Relaxed structures from a DFT study of the coincidence interface of Ir(111) with bcc Ta(110)

They can include metastable forms and reference structures, such as a clean host or a free molecule. Learned potentials proposed many of the starting structures, and made any amorphous part.

A slab (Ir72Ta40), relaxed in r2SCAN with the first 22 atoms held:
112
Lattice="-4.078 7.0634 0 -6.7967 -7.0634 0 0 0 33.6094" pbc="T T F"
Ta -5.883 -4.932 15.902
Ta -3.512 -3.501 15.897
Ta -6.576 -2.019 15.86
Ta -9.434 -0.748 15.895
Ta -3.997 -0.748 15.895
Ta -7.018 0.836 15.887
Ta -1.581 0.836 15.887
Ta -4.524 2.131 15.902
Ta -2.153 3.563 15.897
Ta -5.216 5.044 15.86
Ir -5.56 -2.445 18.122
Ir -4.201 4.618 18.122
Ir -7.077 -4.746 18.172
Ir -8.327 -2.373 18.174
Ir -2.89 -2.373 18.174
Ir -7.022 -0.145 18.213
Ir -1.585 -0.145 18.213
Ir -8.357 2.25 18.162
Ir -5.717 2.318 18.172
Ir -2.92 2.25 18.162
Ir -9.772 0.006 18.263
Ir -4.335 0.006 18.263
Ir -5.003 -2.793 6.338
Ir -3.643 4.271 6.338
Ir -7.721 -2.788 6.656
Ir -6.42 -0.466 6.663
Ir -0.983 -0.466 6.663
Ir -7.659 1.947 6.659
Ir -2.222 1.947 6.659
Ir -6.362 4.275 6.656
Ir -6.303 -5.141 6.803
Ir -9.137 -0.44 6.809
Ir -3.699 -0.44 6.809
Ir -4.944 1.922 6.803
Ta -4.99 -2.776 8.765
Ta -3.631 4.287 8.765
Ta -7.502 -4.217 8.87
Ta -7.922 -1.349 8.875
Ta -2.484 -1.349 8.875
Ta -5.492 0.031 8.922
Ta -0.055 0.031 8.922
Ta -8.577 1.469 8.924
Ta -3.14 1.469 8.924
Ta -6.142 2.847 8.87
Ta -5.962 -4.893 11.249
Ta -3.514 -3.488 11.193
Ta -6.476 -2.081 11.202
Ta -9.462 -0.665 11.247
Ta -4.025 -0.665 11.247
Ta -7.028 0.75 11.239
Ta -1.591 0.75 11.239
Ta -4.603 2.17 11.249
Ta -2.155 3.576 11.193
Ta -5.116 4.983 11.202
Ta -7.425 -4.195 13.536
Ta -5.006 -2.776 13.518
Ta -7.986 -1.37 13.528
Ta -2.549 -1.37 13.528
Ta -8.522 1.461 13.547
Ta -3.084 1.461 13.547
Ta -6.065 2.869 13.536
Ta -3.647 4.288 13.518
Ta -5.524 0.046 13.562
Ta -0.087 0.046 13.562
Ir -7 -3.187 20.419
Ir -4.269 -3.218 20.446
Ir -5.648 -0.862 20.448
Ir -7.02 1.489 20.448
Ir -1.583 1.489 20.448
Ir -2.909 3.846 20.446
Ir -5.641 3.877 20.419
Ir -4.288 6.202 20.448
Ir -5.676 -5.52 20.465
Ir -8.399 -0.827 20.463
Ir -2.962 -0.827 20.463
Ir -4.317 1.544 20.465
Ir -7.014 -6.341 22.662
Ir -8.361 -3.983 22.661
Ir -5.649 -3.971 22.664
Ir -9.732 -1.637 22.663
Ir -7.014 -1.626 22.664
Ir -4.294 -1.637 22.663
Ir -1.577 -1.626 22.664
Ir -8.379 0.73 22.662
Ir -5.654 0.722 22.662
Ir -2.941 0.73 22.662
Ir -7.002 3.08 22.661
Ir -4.289 3.092 22.664
Ir -7.009 -4.766 24.859
Ir -8.368 -2.414 24.87
Ir -5.651 -2.411 24.867
Ir -2.931 -2.414 24.87
Ir -9.728 -0.059 24.866
Ir -7.011 -0.056 24.867
Ir -4.29 -0.059 24.866
Ir -1.573 -0.056 24.867
Ir -8.369 2.299 24.866
Ir -5.649 2.297 24.859
Ir -2.931 2.299 24.866
Ir -4.292 4.653 24.867
Ir -5.651 -5.55 27.037
Ir -7.006 -3.2 27.038
Ir -4.291 -3.195 27.039
Ir -8.368 -0.845 27.038
Ir -5.65 -0.841 27.04
Ir -2.931 -0.845 27.038
Ir -7.009 1.512 27.035
Ir -4.291 1.513 27.037
Ir -1.571 1.512 27.035
Ir -5.647 3.863 27.038
Ir -2.932 3.868 27.039
Ir -4.29 6.222 27.04
